Relaxed surfaces of SnErTe (P4/nmm)

Miller indices refer to the conventional cell with roughly a = 4.3 Å, c = 8.9 Å. A slab's termination, or an adsorbate's site, needn't be the most stable one. Unless it was free, the lattice is the bulk crystal's, which may come from another functional.

A (001) slab (4 Er, 4 Sn and 4 Te atoms), relaxed in r2SCAN:
12
Lattice="4.1833 0 0 0 4.1833 0 0 0 31.8867" pbc="T T F"
Te 3.137 3.137 7.509
Er 1.046 1.046 8.569
Sn 3.137 1.046 11.21
Sn 1.046 3.137 11.21
Er 3.137 3.137 13.863
Te 1.046 1.046 14.789
Te 3.137 3.137 17.098
Er 1.046 1.046 18.024
Sn 3.137 1.046 20.676
Sn 1.046 3.137 20.676
Er 3.137 3.137 23.317
Te 1.046 1.046 24.378
